Relaxed structures from a DFT study of the fcc Rh(111) / 28.4 O atoms per nm² / fcc Rh(111) junction

They can include metastable forms and reference structures, such as a clean host or a free molecule. Learned potentials proposed many of the starting structures, and made any amorphous part.

The stack (O16Rh95), relaxed in r2SCAN under constraints:
111
Lattice="8.0627 0 0 -4.0313 6.9825 0 0 0 37" pbc="T T F"
Rh 0 1.552 6.5
Rh 2.688 1.552 6.5
Rh 5.375 1.552 6.5
Rh -1.344 3.879 6.5
Rh 1.344 3.879 6.5
Rh 4.031 3.879 6.5
Rh -2.688 6.207 6.5
Rh 0 6.207 6.5
Rh 2.688 6.207 6.5
Rh 1.344 0.776 8.694
Rh 4.031 0.776 8.694
Rh 6.719 0.776 8.694
Rh 0 3.103 8.694
Rh 2.688 3.103 8.694
Rh 5.375 3.103 8.694
Rh -1.344 5.431 8.694
Rh 1.344 5.431 8.694
Rh 4.031 5.431 8.694
Rh 2.685 0.001 10.876
Rh 8.057 0.001 10.869
Rh 1.343 2.324 10.867
Rh 4.032 2.329 10.876
Rh 6.715 2.329 10.867
Rh -2.684 4.659 10.871
Rh 0.002 4.657 10.868
Rh 2.69 4.65 10.87
Rh 1.344 6.98 10.876
Rh 0.032 1.548 13.052
Rh 2.679 1.533 13.088
Rh 5.361 1.572 13.087
Rh -1.365 3.856 13.055
Rh 1.332 3.911 13.054
Rh 3.981 3.863 13.072
Rh -2.647 6.172 13.073
Rh 0.02 6.212 13.089
Rh 2.699 6.265 13.072
Rh 0.004 3.106 15.128
Rh 6.739 0.899 15.244
Rh 2.578 3.056 15.248
Rh 4.036 5.434 15.156
Rh 1.456 5.502 15.243
Rh 1.352 0.647 15.255
Rh 4.03 0.781 15.282
Rh 5.257 3.166 15.255
Rh -1.248 5.36 15.251
O 4.68 3.669 17.241
O 2.205 5.753 17.205
O 4.035 0.802 17.341
O 6.929 1.7 17.254
O 1.832 2.818 17.277
O -0.684 4.869 17.26
O -2.842 6.895 17.256
Rh 4.039 5.438 18.177
Rh 5.772 0.426 18.299
Rh 0.585 1.483 18.323
Rh -1.712 3.44 18.302
Rh 1.13 4.46 18.271
Rh 3.494 2.457 18.363
Rh -1.178 6.484 18.351
O 7.525 0.055 19.287
O 2.861 4.161 19.254
O -2.348 5.107 19.259
O 0.563 6.092 19.311
O 2.257 1.207 19.381
O 5.299 2.059 19.359
O -0.001 3.169 19.354
Rh 2.609 4.122 21.294
Rh 0.883 6.187 21.307
Rh 1.738 1.397 21.358
Rh 5.808 1.867 21.36
Rh 0.061 3.515 21.385
Rh -2.318 5.12 21.355
Rh 3.433 6.762 21.372
O 4.578 3.482 21.56
O -1.116 6.745 21.574
Rh 3.162 0.363 23.532
Rh 5.875 0.375 23.518
Rh 1.829 2.816 23.535
Rh 4.5 2.808 23.519
Rh 0.518 0.462 23.585
Rh -0.896 2.712 23.582
Rh 0.457 5.036 23.593
Rh 3.205 5.133 23.601
Rh -2.193 5.073 23.753
Rh 4.541 1.213 25.705
Rh 1.877 1.196 25.761
Rh 7.236 1.192 25.783
Rh 0.521 3.512 25.777
Rh 3.21 3.524 25.76
Rh 5.897 3.501 25.812
Rh -0.806 5.864 25.81
Rh 1.856 5.863 25.786
Rh 4.546 5.861 25.814
Rh 0.522 1.967 27.95
Rh 3.209 1.967 27.95
Rh 5.897 1.967 27.95
Rh -0.822 4.295 27.95
Rh 1.866 4.295 27.95
Rh 4.553 4.295 27.95
Rh -2.166 6.622 27.95
Rh 0.522 6.622 27.95
Rh 3.209 6.622 27.95
Rh 0.522 0.416 30.144
Rh 3.209 0.416 30.144
Rh 5.897 0.416 30.144
Rh -0.822 2.743 30.144
Rh 1.866 2.743 30.144
Rh 4.553 2.743 30.144
Rh -2.166 5.071 30.144
Rh 0.522 5.071 30.144
Rh 3.209 5.071 30.144

The stack (O16Rh95), relaxed in r2SCAN under constraints:
111
Lattice="8.0627 0 0 -4.0313 6.9825 0 0 0 37" pbc="T T F"
Rh 0 1.552 6.5
Rh 2.688 1.552 6.5
Rh 5.375 1.552 6.5
Rh -1.344 3.879 6.5
Rh 1.344 3.879 6.5
Rh 4.031 3.879 6.5
Rh -2.688 6.207 6.5
Rh 0 6.207 6.5
Rh 2.688 6.207 6.5
Rh 1.344 0.776 8.694
Rh 4.031 0.776 8.694
Rh 6.719 0.776 8.694
Rh 0 3.103 8.694
Rh 2.688 3.103 8.694
Rh 5.375 3.103 8.694
Rh -1.344 5.431 8.694
Rh 1.344 5.431 8.694
Rh 4.031 5.431 8.694
Rh 2.689 0 10.876
Rh 5.38 0 10.87
Rh -1.341 2.329 10.868
Rh 1.342 2.329 10.874
Rh 4.031 2.325 10.866
Rh -0.004 4.659 10.87
Rh 2.684 4.65 10.87
Rh 5.371 4.657 10.869
Rh 4.031 6.98 10.875
Rh 2.699 1.533 13.09
Rh 5.344 1.547 13.052
Rh 0.015 1.57 13.086
Rh -1.327 3.853 13.058
Rh 1.395 3.862 13.069
Rh 4.042 3.912 13.054
Rh -2.707 6.211 13.086
Rh -0.04 6.171 13.072
Rh 2.677 6.264 13.074
Rh 5.37 3.103 15.131
Rh 2.794 3.075 15.236
Rh 0.117 3.167 15.246
Rh 1.348 5.431 15.155
Rh 4.029 0.644 15.251
Rh 1.348 0.773 15.276
Rh 6.707 0.902 15.251
Rh -1.441 5.358 15.252
Rh 3.924 5.512 15.26
O 3.661 2.864 17.249
O 0.733 3.687 17.206
O 0.186 6.876 17.233
O 1.374 0.772 17.33
O 6.569 1.65 17.264
O -1.989 4.833 17.28
O 3.218 5.763 17.26
Rh 1.369 5.434 18.165
Rh 4.83 1.466 18.303
Rh 1.949 2.462 18.284
Rh -0.926 3.414 18.288
Rh 4.296 4.465 18.33
Rh -1.466 6.467 18.341
Rh 7.725 0.419 18.359
O 2.507 4.152 19.246
O 5.901 0.041 19.291
O 0.248 2.1 19.31
O 5.425 3.112 19.313
O -0.311 5.054 19.289
O 3.121 1.205 19.357
O -3.135 6.126 19.38
Rh 0.518 2.084 21.316
Rh 2.249 4.175 21.284
Rh 1.375 6.821 21.334
Rh 3.065 1.508 21.39
Rh 5.423 3.111 21.378
Rh -0.284 4.747 21.369
Rh -2.65 6.367 21.361
O 6.598 1.469 21.56
O 4.231 4.735 21.581
Rh 1.317 0.801 23.543
Rh 6.697 0.796 23.517
Rh 4.007 5.337 23.54
Rh 1.296 5.355 23.523
Rh 4.036 0.704 23.583
Rh 2.674 3.032 23.591
Rh -0.065 3.128 23.6
Rh -1.409 5.431 23.581
Rh 5.333 3.061 23.767
Rh 2.632 6.185 25.709
Rh -0.068 1.512 25.762
Rh 2.624 1.499 25.78
Rh 5.309 1.489 25.817
Rh -1.404 3.85 25.817
Rh 1.286 3.851 25.787
Rh 3.947 3.853 25.815
Rh -2.766 6.167 25.764
Rh -0.06 6.161 25.783
Rh 1.277 2.283 27.953
Rh 3.965 2.283 27.953
Rh 6.652 2.283 27.953
Rh -0.067 4.611 27.953
Rh 2.621 4.611 27.953
Rh 5.308 4.611 27.953
Rh -1.411 6.938 27.953
Rh 1.277 6.938 27.953
Rh 3.965 6.938 27.953
Rh 1.277 0.731 30.147
Rh 3.965 0.731 30.147
Rh 6.652 0.731 30.147
Rh -0.067 3.059 30.147
Rh 2.621 3.059 30.147
Rh 5.308 3.059 30.147
Rh -1.411 5.386 30.147
Rh 1.277 5.386 30.147
Rh 3.965 5.386 30.147

The stack (O16Rh95), relaxed in r2SCAN under constraints:
111
Lattice="8.0627 0 0 -4.0313 6.9825 0 0 0 37" pbc="T T F"
Rh 0 1.552 6.5
Rh 2.688 1.552 6.5
Rh 5.375 1.552 6.5
Rh -1.344 3.879 6.5
Rh 1.344 3.879 6.5
Rh 4.031 3.879 6.5
Rh -2.688 6.207 6.5
Rh 0 6.207 6.5
Rh 2.688 6.207 6.5
Rh 1.344 0.776 8.694
Rh 4.031 0.776 8.694
Rh 6.719 0.776 8.694
Rh 0 3.103 8.694
Rh 2.688 3.103 8.694
Rh 5.375 3.103 8.694
Rh -1.344 5.431 8.694
Rh 1.344 5.431 8.694
Rh 4.031 5.431 8.694
Rh 0.001 0.001 10.855
Rh 2.684 0.004 10.873
Rh 1.344 2.332 10.872
Rh 4.031 2.328 10.878
Rh 6.717 2.322 10.872
Rh -2.684 4.653 10.871
Rh 0 4.655 10.874
Rh 2.693 4.656 10.872
Rh 1.34 6.98 10.871
Rh 0.011 1.564 13.047
Rh -2.685 6.192 13.044
Rh 2.675 6.214 13.046
Rh 2.703 1.508 13.089
Rh 5.401 1.591 13.084
Rh -1.35 3.91 13.087
Rh 1.326 3.862 13.086
Rh 3.986 3.884 13.082
Rh 0.029 6.199 13.088
Rh 1.337 0.745 15.171
Rh 4.149 0.796 15.245
Rh 6.742 0.798 15.167
Rh 2.645 2.991 15.247
Rh 5.301 3.198 15.247
Rh 4.004 5.444 15.164
Rh -0.074 3.115 15.26
Rh 1.379 5.359 15.266
Rh -1.296 5.5 15.266
O 0.032 0.03 17.109
O 5.04 0.938 17.242
O 4.731 3.905 17.246
O 2.355 2.177 17.254
O -0.478 3.033 17.293
O 1.703 5.039 17.295
O -1.161 5.921 17.296
Rh 1.742 0.366 18.222
Rh 6.922 1.326 18.2
Rh 3.505 5.346 18.203
Rh 4.053 2.336 18.33
Rh -1.699 4.299 18.344
Rh 0.554 6.31 18.348
Rh 1.19 3.374 18.361
O 0.551 1.664 19.242
O 2.355 6.657 19.232
O 3.415 0.677 19.301
O 5.8 2.573 19.338
O 2.999 3.77 19.335
O -2.858 5.725 19.276
O -0.032 4.63 19.394
Rh 0.312 1.685 21.278
Rh 3.508 3.941 21.34
Rh 2.625 6.61 21.268
Rh 3.457 0.678 21.364
Rh 5.839 2.283 21.373
Rh -0.547 4.409 21.358
Rh -2.903 6.02 21.355
O 2.285 2.319 21.547
O 0.635 6.045 21.567
Rh -0.475 2.984 23.525
Rh 2.2 2.994 23.503
Rh 0.862 5.437 23.524
Rh 3.574 5.424 23.506
Rh 0.903 0.667 23.583
Rh 6.224 0.759 23.58
Rh 4.864 3.088 23.566
Rh -1.785 5.342 23.571
Rh 3.57 0.731 23.754
Rh 0.908 2.277 25.747
Rh -0.425 4.604 25.749
Rh 2.239 4.587 25.695
Rh 3.595 2.301 25.804
Rh 6.281 2.289 25.767
Rh 4.932 4.61 25.769
Rh -1.788 6.921 25.804
Rh 0.924 6.918 25.801
Rh 3.585 6.92 25.773
Rh -0.437 1.506 27.939
Rh 2.251 1.506 27.939
Rh 4.938 1.506 27.939
Rh -1.781 3.834 27.939
Rh 0.907 3.834 27.939
Rh 3.594 3.834 27.939
Rh -3.125 6.161 27.939
Rh -0.437 6.161 27.939
Rh 2.251 6.161 27.939
Rh 0.907 0.73 30.133
Rh 3.594 0.73 30.133
Rh 6.282 0.73 30.133
Rh -0.437 3.058 30.133
Rh 2.251 3.058 30.133
Rh 4.938 3.058 30.133
Rh -1.781 5.385 30.133
Rh 0.907 5.385 30.133
Rh 3.594 5.385 30.133

The stack (O16Rh94), relaxed in r2SCAN under constraints:
110
Lattice="8.0627 0 0 -4.0313 6.9825 0 0 0 37" pbc="T T F"
Rh 0 1.552 6.5
Rh 2.688 1.552 6.5
Rh 5.375 1.552 6.5
Rh -1.344 3.879 6.5
Rh 1.344 3.879 6.5
Rh 4.031 3.879 6.5
Rh -2.688 6.207 6.5
Rh 0 6.207 6.5
Rh 2.688 6.207 6.5
Rh 1.344 0.776 8.694
Rh 4.031 0.776 8.694
Rh 6.719 0.776 8.694
Rh 0 3.103 8.694
Rh 2.688 3.103 8.694
Rh 5.375 3.103 8.694
Rh -1.344 5.431 8.694
Rh 1.344 5.431 8.694
Rh 4.031 5.431 8.694
Rh 1.337 2.325 10.863
Rh 4.026 2.331 10.88
Rh 6.717 2.324 10.859
Rh -0.001 4.657 10.857
Rh 2.685 4.65 10.87
Rh 5.374 4.652 10.865
Rh -4.028 6.98 10.873
Rh -1.346 6.979 10.864
Rh 1.348 6.979 10.865
Rh -1.288 3.872 13.031
Rh 0.031 1.566 13.107
Rh 2.654 1.561 13.063
Rh 5.422 1.574 13.075
Rh 3.996 3.823 13.128
Rh 1.293 3.903 13.064
Rh -2.734 6.147 13.066
Rh 2.693 6.19 13.073
Rh -0.01 6.285 13.062
Rh -1.276 5.405 15.124
Rh 1.385 0.612 15.209
Rh 6.803 0.754 15.211
Rh 4.067 0.999 15.228
Rh 2.334 3.069 15.216
Rh 5.666 3.144 15.184
Rh 3.932 5.284 15.245
Rh 1.258 5.53 15.21
O -1.571 3.733 17.057
O 7.081 0.802 17.236
O 4.231 1.683 17.203
O 1.491 2.881 17.16
O 3.717 4.871 17.248
O 0.853 5.774 17.223
O -2.173 6.906 17.183
Rh -0.35 2.501 18.137
Rh -0.965 5.459 18.11
Rh 4.829 3.452 18.192
Rh 5.393 0.453 18.291
Rh 2.517 1.496 18.255
Rh 1.981 4.491 18.275
Rh 4.251 6.508 18.282
O 3.574 0.048 19.247
O 6.03 2.149 19.195
O 3.138 3.147 19.246
O 0.18 4.16 19.158
O -2.65 5.087 19.217
O 0.783 1.255 19.272
O 2.578 6.171 19.322
Rh 6.266 2.127 21.221
Rh -0.076 4.194 21.202
Rh 0.742 1.539 21.311
Rh 3.112 3.145 21.306
Rh -2.607 4.78 21.294
Rh 3.086 6.402 21.293
Rh -0.958 6.861 21.269
O 4.286 1.505 21.48
O 1.909 4.764 21.505
Rh 4.387 0.835 23.438
Rh -1.014 5.387 23.445
Rh 1.726 0.739 23.503
Rh 7.067 0.843 23.465
Rh 0.365 3.069 23.516
Rh 5.686 3.163 23.519
Rh 1.695 5.374 23.461
Rh 4.342 5.469 23.507
Rh 3.021 3.098 23.693
Rh 0.319 6.223 25.632
Rh 0.31 1.538 25.704
Rh 2.996 1.527 25.741
Rh 5.683 1.55 25.684
Rh -1.025 3.89 25.71
Rh 1.635 3.892 25.738
Rh 4.348 3.889 25.741
Rh -2.373 6.2 25.706
Rh 2.984 6.206 25.686
Rh -1.035 2.321 27.876
Rh 1.653 2.321 27.876
Rh 4.34 2.321 27.876
Rh -2.379 4.649 27.876
Rh 0.309 4.649 27.876
Rh 2.996 4.649 27.876
Rh -3.723 6.976 27.876
Rh -1.035 6.976 27.876
Rh 1.653 6.976 27.876
Rh 1.653 0.77 30.07
Rh 4.34 0.77 30.07
Rh 7.028 0.77 30.07
Rh 0.309 3.097 30.07
Rh 2.996 3.097 30.07
Rh 5.684 3.097 30.07
Rh -1.035 5.425 30.07
Rh 1.653 5.425 30.07
Rh 4.34 5.425 30.07

The stack (O16Rh95), relaxed in r2SCAN under constraints:
111
Lattice="8.0627 0 0 -4.0313 6.9825 0 0 0 37" pbc="T T F"
Rh 0 1.552 6.5
Rh 2.688 1.552 6.5
Rh 5.375 1.552 6.5
Rh -1.344 3.879 6.5
Rh 1.344 3.879 6.5
Rh 4.031 3.879 6.5
Rh -2.688 6.207 6.5
Rh 0 6.207 6.5
Rh 2.688 6.207 6.5
Rh 1.344 0.776 8.694
Rh 4.031 0.776 8.694
Rh 6.719 0.776 8.694
Rh 0 3.103 8.694
Rh 2.688 3.103 8.694
Rh 5.375 3.103 8.694
Rh -1.344 5.431 8.694
Rh 1.344 5.431 8.694
Rh 4.031 5.431 8.694
Rh 2.681 0.002 10.86
Rh 5.373 0.005 10.87
Rh -1.338 2.326 10.868
Rh 1.34 2.323 10.869
Rh 4.037 2.328 10.87
Rh 5.376 4.647 10.861
Rh 0.007 4.659 10.861
Rh 2.686 4.659 10.869
Rh 4.026 6.976 10.87
Rh -1.377 3.865 13.048
Rh -2.688 6.244 13.046
Rh 0.029 6.188 13.045
Rh 5.372 1.507 13.087
Rh -0.039 1.576 13.086
Rh 2.676 1.562 13.068
Rh 1.353 3.886 13.07
Rh 4.032 3.87 13.073
Rh 2.727 6.229 13.091
Rh -1.344 5.432 15.114
Rh 3.966 0.707 15.217
Rh 1.258 0.839 15.207
Rh 5.371 2.992 15.213
Rh 2.689 3.109 15.23
Rh -0.028 3.203 15.228
Rh 4.129 5.413 15.234
Rh 1.439 5.474 15.216
Rh 6.719 0.752 16.144
O 0.554 1.075 17.131
O 5.514 2.197 17.113
O 2.011 5.985 17.136
O 3.306 0.117 17.21
O -0.2 3.956 17.224
O 2.693 3.133 17.269
O 4.933 5.128 17.251
Rh 0.355 5.725 18.235
Rh 3.864 1.769 18.255
Rh 0.96 2.708 18.274
Rh -1.92 3.702 18.277
Rh 3.237 4.81 18.301
Rh -2.504 6.756 18.277
O 4.754 0.329 19.344
O 2.177 1.443 19.292
O 4.398 3.46 19.273
O 1.49 4.422 19.287
O -1.36 5.342 19.315
O -0.711 2.465 19.399
O 3.918 6.436 19.365
Rh 6.589 0.743 20.216
Rh 2.237 1.831 21.287
Rh 4.397 3.435 21.344
Rh 1.327 4.683 21.304
Rh -3.392 6.599 21.343
Rh 4.162 0.051 21.39
Rh -0.136 2.552 21.414
Rh -1.346 4.912 21.376
O 5.344 1.681 21.455
O 3.309 5.101 21.599
Rh 0.059 0.897 23.541
Rh 5.506 0.943 23.503
Rh 1.444 3.146 23.509
Rh 0.077 5.518 23.544
Rh 2.788 5.502 23.539
Rh 2.794 0.867 23.567
Rh -1.299 3.277 23.592
Rh -2.595 5.583 23.593
Rh 4.106 3.211 23.734
Rh 1.424 6.337 25.69
Rh 4.085 1.633 25.801
Rh 1.402 1.662 25.753
Rh 6.776 1.665 25.757
Rh 0.066 3.997 25.778
Rh 2.723 3.999 25.795
Rh 5.43 3.984 25.798
Rh -1.274 6.311 25.784
Rh 4.086 6.313 25.767
Rh 1.394 0.104 27.941
Rh 4.082 0.104 27.941
Rh 6.77 0.104 27.941
Rh 0.051 2.432 27.941
Rh 2.738 2.432 27.941
Rh 5.426 2.432 27.941
Rh -1.293 4.759 27.941
Rh 1.394 4.759 27.941
Rh 4.082 4.759 27.941
Rh 0.051 0.88 30.136
Rh 2.738 0.88 30.136
Rh 5.426 0.88 30.136
Rh -1.293 3.207 30.136
Rh 1.394 3.207 30.136
Rh 4.082 3.207 30.136
Rh -2.637 5.535 30.136
Rh 0.051 5.535 30.136
Rh 2.738 5.535 30.136

The stack (O16Rh93), relaxed in r2SCAN under constraints:
109
Lattice="8.0627 0 0 -4.0313 6.9825 0 0 0 37" pbc="T T F"
Rh 0 1.552 6.5
Rh 2.688 1.552 6.5
Rh 5.375 1.552 6.5
Rh -1.344 3.879 6.5
Rh 1.344 3.879 6.5
Rh 4.031 3.879 6.5
Rh -2.688 6.207 6.5
Rh 0 6.207 6.5
Rh 2.688 6.207 6.5
Rh 1.344 0.776 8.694
Rh 4.031 0.776 8.694
Rh 6.719 0.776 8.694
Rh 0 3.103 8.694
Rh 2.688 3.103 8.694
Rh 5.375 3.103 8.694
Rh -1.344 5.431 8.694
Rh 1.344 5.431 8.694
Rh 4.031 5.431 8.694
Rh 2.684 0.001 10.866
Rh 5.367 0.002 10.864
Rh -1.336 2.332 10.865
Rh 1.343 2.321 10.861
Rh 4.035 2.327 10.862
Rh 0.003 4.657 10.866
Rh 2.685 4.658 10.861
Rh 5.376 4.65 10.867
Rh 4.035 6.973 10.865
Rh 0.025 1.51 13.069
Rh 2.651 1.583 13.066
Rh 5.398 1.599 13.069
Rh 4.024 3.836 13.068
Rh -1.257 3.913 13.084
Rh 1.388 3.895 13.067
Rh -2.703 6.118 13.083
Rh 2.636 6.208 13.068
Rh -0.069 6.27 13.083
Rh 1.381 0.523 15.176
Rh 6.716 0.78 15.21
Rh 3.981 1.053 15.171
Rh 0.248 2.998 15.171
Rh 5.575 3.264 15.173
Rh 3.825 5.274 15.165
Rh 1.103 5.519 15.164
O 3.81 1.723 17.132
O -1.976 3.718 17.117
O 3.338 4.846 17.133
O 0.413 5.749 17.083
O -2.514 6.843 17.131
O 6.706 0.8 17.226
O 0.871 2.806 17.152
Rh 1.541 4.46 18.131
Rh -1.361 5.434 18.087
Rh 4.957 0.428 18.166
Rh 2.093 1.475 18.183
Rh -0.806 2.461 18.23
Rh 4.393 3.44 18.162
Rh 3.856 6.468 18.218
O -0.173 4.149 19.14
O 5.011 5.099 19.145
O 3.217 0.066 19.174
O 0.419 1.19 19.24
O 5.454 2.061 19.219
O 2.677 3.166 19.208
O 2.106 6.096 19.171
Rh 0.935 1.396 21.224
Rh 4.942 1.863 21.227
Rh 2.62 3.509 21.25
Rh 0.074 4.109 21.17
Rh 4.988 5.117 21.231
Rh 1.796 6.18 21.175
Rh -0.749 6.76 21.248
O -1.902 3.481 21.432
O 3.79 6.744 21.445
Rh 4.873 0.374 23.389
Rh 7.584 0.362 23.404
Rh 3.579 2.71 23.45
Rh 0.857 2.811 23.408
Rh 6.246 2.807 23.39
Rh 2.163 0.461 23.456
Rh 2.226 5.032 23.462
Rh -0.519 5.133 23.469
Rh 4.879 5.071 23.626
Rh 0.808 1.194 25.633
Rh 6.206 1.211 25.577
Rh -0.525 3.521 25.631
Rh 2.164 3.51 25.648
Rh 3.513 1.19 25.653
Rh 4.851 3.499 25.683
Rh -1.861 5.859 25.685
Rh 0.829 5.861 25.656
Rh 3.491 5.862 25.681
Rh -0.525 1.965 27.821
Rh 2.163 1.965 27.821
Rh 4.851 1.965 27.821
Rh -1.868 4.293 27.821
Rh 0.819 4.293 27.821
Rh 3.507 4.293 27.821
Rh -3.212 6.62 27.821
Rh -0.525 6.62 27.821
Rh 2.163 6.62 27.821
Rh 2.163 0.413 30.015
Rh 4.851 0.413 30.015
Rh 7.538 0.413 30.015
Rh 0.819 2.741 30.015
Rh 3.507 2.741 30.015
Rh 6.194 2.741 30.015
Rh -0.525 5.068 30.015
Rh 2.163 5.068 30.015
Rh 4.851 5.068 30.015

The stack (O16Rh94), relaxed in r2SCAN under constraints:
110
Lattice="8.0627 0 0 -4.0313 6.9825 0 0 0 37" pbc="T T F"
Rh 0 1.552 6.5
Rh 2.688 1.552 6.5
Rh 5.375 1.552 6.5
Rh -1.344 3.879 6.5
Rh 1.344 3.879 6.5
Rh 4.031 3.879 6.5
Rh -2.688 6.207 6.5
Rh 0 6.207 6.5
Rh 2.688 6.207 6.5
Rh 1.344 0.776 8.694
Rh 4.031 0.776 8.694
Rh 6.719 0.776 8.694
Rh 0 3.103 8.694
Rh 2.688 3.103 8.694
Rh 5.375 3.103 8.694
Rh -1.344 5.431 8.694
Rh 1.344 5.431 8.694
Rh 4.031 5.431 8.694
Rh 0.004 0.003 10.873
Rh 2.694 0.001 10.869
Rh 1.344 2.327 10.87
Rh 4.033 2.327 10.868
Rh 6.715 2.328 10.874
Rh -0.003 4.649 10.868
Rh 2.687 4.657 10.87
Rh 5.371 4.66 10.869
Rh 1.346 6.977 10.874
Rh 0.01 1.532 13.09
Rh 2.654 1.552 13.056
Rh 5.39 1.579 13.091
Rh -1.293 3.86 13.065
Rh 1.354 3.909 13.059
Rh 4.048 3.857 13.055
Rh -2.734 6.172 13.071
Rh 2.66 6.211 13.092
Rh -0.009 6.266 13.069
Rh -1.341 5.434 15.132
Rh 4.017 0.888 15.237
Rh 2.686 3.104 15.15
Rh 3.938 5.367 15.246
Rh 1.34 0.648 15.257
Rh 6.724 0.78 15.276
Rh 0.109 3.054 15.255
Rh 5.495 3.171 15.254
Rh 1.23 5.502 15.256
O 3.87 1.675 17.196
O 3.295 4.855 17.218
O 6.722 0.796 17.326
O 0.811 2.811 17.251
O -2.01 3.774 17.258
O 0.45 5.709 17.262
O -2.529 6.89 17.28
Rh 2.661 3.102 18.162
Rh 3.266 0.105 18.277
Rh 5.533 2.118 18.284
Rh -0.239 4.123 18.315
Rh 4.95 5.155 18.299
Rh 2.144 6.107 18.33
Rh 0.352 1.14 18.373
O 4.333 3.457 19.249
O 5.002 0.458 19.289
O 2.174 1.447 19.266
O 1.548 4.381 19.26
O 3.85 6.462 19.338
O -0.872 2.507 19.362
O -1.413 5.477 19.351
Rh 5.104 0.811 21.269
Rh 2.593 1.103 21.286
Rh -1.149 2.909 21.342
Rh 4.288 3.376 21.302
Rh 1.455 4.122 21.312
Rh -1.989 5.445 21.306
O 0.913 2.206 21.527
O 1.814 6.045 21.584
Rh 6.793 1.684 23.549
Rh 1.347 1.787 23.47
Rh 4.111 1.802 23.493
Rh 0.088 4.122 23.526
Rh 2.843 4.073 23.509
Rh 5.516 4.083 23.461
Rh -1.198 6.448 23.479
Rh 1.502 6.364 23.498
Rh 4.207 6.392 23.487
Rh 0.103 0.992 25.698
Rh 2.765 1.013 25.662
Rh 5.458 0.987 25.692
Rh -1.244 3.315 25.716
Rh 1.447 3.333 25.705
Rh 4.143 3.326 25.711
Rh -2.575 5.652 25.699
Rh 0.106 5.665 25.7
Rh 2.796 5.653 25.7
Rh 1.448 0.217 27.86
Rh 4.136 0.217 27.86
Rh 6.823 0.217 27.86
Rh 0.104 2.545 27.86
Rh 2.792 2.545 27.86
Rh 5.479 2.545 27.86
Rh -1.24 4.872 27.86
Rh 1.448 4.872 27.86
Rh 4.136 4.872 27.86
Rh 1.448 1.769 30.055
Rh 4.136 1.769 30.055
Rh 6.823 1.769 30.055
Rh 0.104 4.096 30.055
Rh 2.792 4.096 30.055
Rh 5.479 4.096 30.055
Rh -1.24 6.424 30.055
Rh 1.448 6.424 30.055
Rh 4.136 6.424 30.055

The stack (O16Rh94), relaxed in r2SCAN under constraints:
110
Lattice="8.0627 0 0 -4.0313 6.9825 0 0 0 37" pbc="T T F"
Rh 0 1.552 6.5
Rh 2.688 1.552 6.5
Rh 5.375 1.552 6.5
Rh -1.344 3.879 6.5
Rh 1.344 3.879 6.5
Rh 4.031 3.879 6.5
Rh -2.688 6.207 6.5
Rh 0 6.207 6.5
Rh 2.688 6.207 6.5
Rh 1.344 0.776 8.694
Rh 4.031 0.776 8.694
Rh 6.719 0.776 8.694
Rh 0 3.103 8.694
Rh 2.688 3.103 8.694
Rh 5.375 3.103 8.694
Rh -1.344 5.431 8.694
Rh 1.344 5.431 8.694
Rh 4.031 5.431 8.694
Rh 0.022 0.01 10.833
Rh 2.684 4.628 10.836
Rh 1.336 6.976 10.826
Rh 2.683 0.011 10.865
Rh 1.315 2.332 10.935
Rh 4.013 2.323 10.865
Rh 6.709 2.323 10.879
Rh -0.004 4.644 10.882
Rh -2.684 4.663 10.872
Rh 2.683 6.228 12.877
Rh 5.312 1.525 13.049
Rh -0.091 1.584 13.12
Rh 2.687 1.593 13.12
Rh -1.408 3.877 13.083
Rh 4.035 3.933 13.089
Rh 1.369 3.957 13.115
Rh -0.053 6.21 13.051
Rh -2.708 6.258 13.093
O -0.707 1.239 15.058
O 1.672 4.539 15.057
Rh 3.917 0.556 15.279
Rh 1.307 0.945 15.266
Rh -0.338 4.779 15.263
Rh 5.054 5.114 15.339
Rh 2.47 6.398 15.251
Rh 5.725 2.588 15.376
Rh 3.105 3.048 15.399
O 0.113 4.349 17.189
O -2.777 5.354 17.234
O 3.663 0.39 17.335
O 0.881 1.269 17.256
O 5.953 2.305 17.311
O 2.992 3.303 17.346
O 2.416 6.414 17.311
Rh -0.399 2.661 18.197
Rh 1.869 4.693 18.248
Rh -1.048 5.599 18.241
Rh 4.189 6.614 18.277
Rh 5.338 0.747 18.384
Rh 2.498 1.696 18.374
O 7.235 1.075 19.33
O 1.318 3.076 19.278
O -1.426 3.93 19.281
O 0.639 5.994 19.277
O -2.182 6.825 19.332
O 3.384 5.187 19.448
O 4.086 1.95 19.654
Rh 4.221 3.647 21.148
Rh -1.191 3.681 21.235
Rh 5.554 1.241 21.34
Rh 0.072 1.274 21.303
Rh 2.914 1.302 21.318
Rh 1.467 3.542 21.28
Rh 0.24 5.919 21.28
Rh 2.896 5.896 21.304
Rh -2.468 6.045 21.283
Rh 6.875 0.48 23.449
Rh 1.519 0.562 23.415
Rh 0.143 2.849 23.439
Rh 5.551 2.856 23.415
Rh 1.522 5.133 23.447
Rh 4.247 5.149 23.408
Rh -1.157 5.183 23.436
Rh 4.201 0.505 23.475
Rh 2.875 2.856 23.451
Rh -1.173 2.077 25.644
Rh 1.519 2.06 25.63
Rh -2.529 4.393 25.632
Rh 0.169 4.395 25.644
Rh 2.854 4.394 25.639
Rh -1.175 6.718 25.641
Rh 1.517 6.732 25.643
Rh 4.2 2.067 25.651
Rh -3.867 6.72 25.65
Rh 0.171 1.291 27.815
Rh 2.859 1.291 27.815
Rh 5.546 1.291 27.815
Rh -1.173 3.618 27.815
Rh 1.515 3.618 27.815
Rh 4.202 3.618 27.815
Rh -2.517 5.946 27.815
Rh 0.171 5.946 27.815
Rh 2.859 5.946 27.815
Rh 1.515 0.515 30.009
Rh 4.202 0.515 30.009
Rh 6.89 0.515 30.009
Rh 0.171 2.842 30.009
Rh 2.859 2.842 30.009
Rh 5.546 2.842 30.009
Rh -1.173 5.17 30.009
Rh 1.515 5.17 30.009
Rh 4.202 5.17 30.009
